Relaxed structures: P-3m1 Cs2PtC2(10-10) on R-3c InF3(01-12)

1 cell of Cs2PtC2(10-10) on 1 of InF3(01-12), with [0001] along [2-1-10]; the film is strained by +1.9% and −2.2% in the plane and +0.1% along its normal. The learned potential PET-MAD placed the film on the substrate, for up to three pairs of terminations. DFT then relaxed up to 6 Å on each side of the interface, with the rest of the substrate held and the rest of the film rigid, and the same atoms of each slab alone.

The interface (10 C, 10 Cs, 30 F, 10 In and 5 Pt atoms), relaxed in r2SCAN+rVV10:
65
Lattice="5.0827 0 0 0 5.7461 0 0 0 57.6" pbc="T T F"
F 1.65 5.462 6.999
F 3.549 3.515 8.17
F 4.266 0.676 8.259
In 2.543 5.303 8.723
In 5.052 2.406 8.97
F 1.706 1.412 9.378
F 0.923 4.131 9.449
F 3.249 5.039 10.69
F 4.193 2.148 10.814
F 0.872 0.093 12.048
F 1.653 2.967 12.053
In 0 1.875 12.653
In 2.541 4.748 12.653
F 3.409 0.795 13.253
F 4.215 3.668 13.253
F 0.805 1.563 14.546
F 1.736 4.436 14.546
F 3.409 2.33 15.838
F 4.215 5.204 15.838
In 0 1.25 16.438
In 2.541 4.123 16.438
F 1.673 0.17 17.038
F 0.868 3.043 17.038
F 4.277 0.938 18.33
F 3.347 3.811 18.33
F 1.673 1.705 19.623
F 0.868 4.579 19.623
In 5.079 0.629 20.171
In 2.53 3.497 20.256
F 4.128 2.325 20.907
F 3.558 5.174 21.02
F 0.9 0.327 22.033
F 1.603 3.171 22.152
F 3.074 0.747 23.609
F 3.897 3.67 23.555
In 4.861 5.472 23.623
In 2.178 2.594 24.093
F 0.472 1.441 24.597
F 1.142 4.362 24.717
F 2.783 2.469 26.008
Cs 0.186 2.62 27.472
C 0.814 5.49 29.483
C 2.078 5.488 29.473
Pt 3.987 5.489 29.508
Cs 2.426 2.614 30.956
Cs 0.29 5.486 32.715
C 0.767 2.613 34.301
C 2.027 2.613 34.309
Pt 3.938 2.614 34.306
Cs 2.507 5.486 35.929
Cs 0.288 2.612 37.57
C 0.767 5.486 39.189
C 2.027 5.486 39.196
Pt 3.938 5.487 39.194
Cs 2.507 2.613 40.816
Cs 0.288 5.485 42.458
C 0.767 2.613 44.077
C 2.027 2.613 44.084
Pt 3.938 2.614 44.081
Cs 2.507 5.486 45.704
Cs 0.328 2.615 47.276
C 2.419 5.498 48.929
C 1.161 5.492 48.95
Pt 4.332 5.493 48.961
Cs 2.443 2.631 50.512

The strained slab of P-3m1 Cs2PtC2(10-10) alone (10 C, 10 Cs and 5 Pt atoms), relaxed in r2SCAN+rVV10:
25
Lattice="5.0827 0 0 0 5.7461 0 0 0 35.84" pbc="T T F"
Cs 0.265 2.597 6.647
C 0.322 5.471 8.146
C 1.582 5.471 8.133
Pt 3.494 5.471 8.133
Cs 2.445 2.6 9.833
Cs 0.219 5.478 11.381
C 0.767 2.607 13.023
C 2.027 2.607 13.03
Pt 3.938 2.608 13.027
Cs 2.507 5.481 14.65
Cs 0.288 2.607 16.291
C 0.767 5.48 17.911
C 2.027 5.48 17.918
Pt 3.938 5.481 17.915
Cs 2.507 2.608 19.538
Cs 0.288 5.48 21.179
C 0.767 2.607 22.799
C 2.027 2.607 22.806
Pt 3.938 2.608 22.803
Cs 2.507 5.481 24.426
Cs 0.328 2.61 25.998
C 1.161 5.486 27.672
C 2.419 5.492 27.651
Pt 4.332 5.487 27.683
Cs 2.443 2.626 29.233
